Relaxed point defects in Tm3Ni6Al2 (Im-3m)

Each is one defect in a periodic cell, named by the atoms that it adds and removes. Nearby atoms may have rearranged, and its site needn't be the most stable one. Unless it was free, the lattice is the bulk crystal's, which may come from another functional.

One interstitial C atom (Al4CNi12Tm6), relaxed in r2SCAN with the lattice free:
23
Lattice="4.3693 4.3693 -4.3693 4.3693 4.3693 4.3693 4.3693 -4.3693 4.3693" pbc="T T T"
Al 6.525 6.524 -2.163
Tm 4.34 4.34 -1.872
Ni 7.275 4.34 -1.413
Tm 8.709 2.447 0.021
Ni 2.906 2.905 0.021
Ni 5.774 2.905 0.021
Ni 5.774 5.774 0.021
Tm 8.709 6.233 0.021
C 8.709 8.709 0.021
Ni 4.34 1.404 1.455
Ni 7.275 4.34 1.455
Ni 10.143 4.34 1.455
Tm 4.34 4.34 1.914
Al 6.525 2.155 2.206
Al 6.525 6.524 2.206
Al 10.894 6.524 2.206
Ni 5.774 -0.03 2.957
Ni 8.709 2.905 2.957
Ni 8.709 5.774 2.957
Ni 7.275 1.404 4.391
Tm 6.816 4.34 4.391
Tm 10.602 4.34 4.391
Ni 8.709 2.905 5.825
